Relaxed crystal structures

AgSbTeO6 (P312), relaxed in r2SCAN:
{"group": "P312", "cell": {"a": 5.25, "c": 5.197}, "sites": [["Ag", "1a", 0, 0, 0], ["Sb", "1d", "1/3", "2/3", 0.5], ["Te", "1f", "2/3", "1/3", 0.5], ["O", "6l", 0.3811, 0.008, 0.2908]]}

SrAg2O4 (Cmmm), relaxed in r2SCAN:
{"group": "Cmmm", "cell": {"a": 6.571, "b": 5.761, "c": 5.766}, "sites": [["Sr", "2a", 0, 0, 0], ["Ag", "4h", 0.2675, 0, 0.5], ["O", "8m", 0.25, 0.25, 0.2609]]}

TlAsTeO6 (P312), relaxed in r2SCAN:
{"group": "P312", "cell": {"a": 5.027, "c": 6.372}, "sites": [["Tl", "1a", 0, 0, 0], ["As", "1d", "1/3", "2/3", 0.5], ["Te", "1f", "2/3", "1/3", 0.5], ["O", "6l", 0.3755, -0.0132, 0.3331]]}
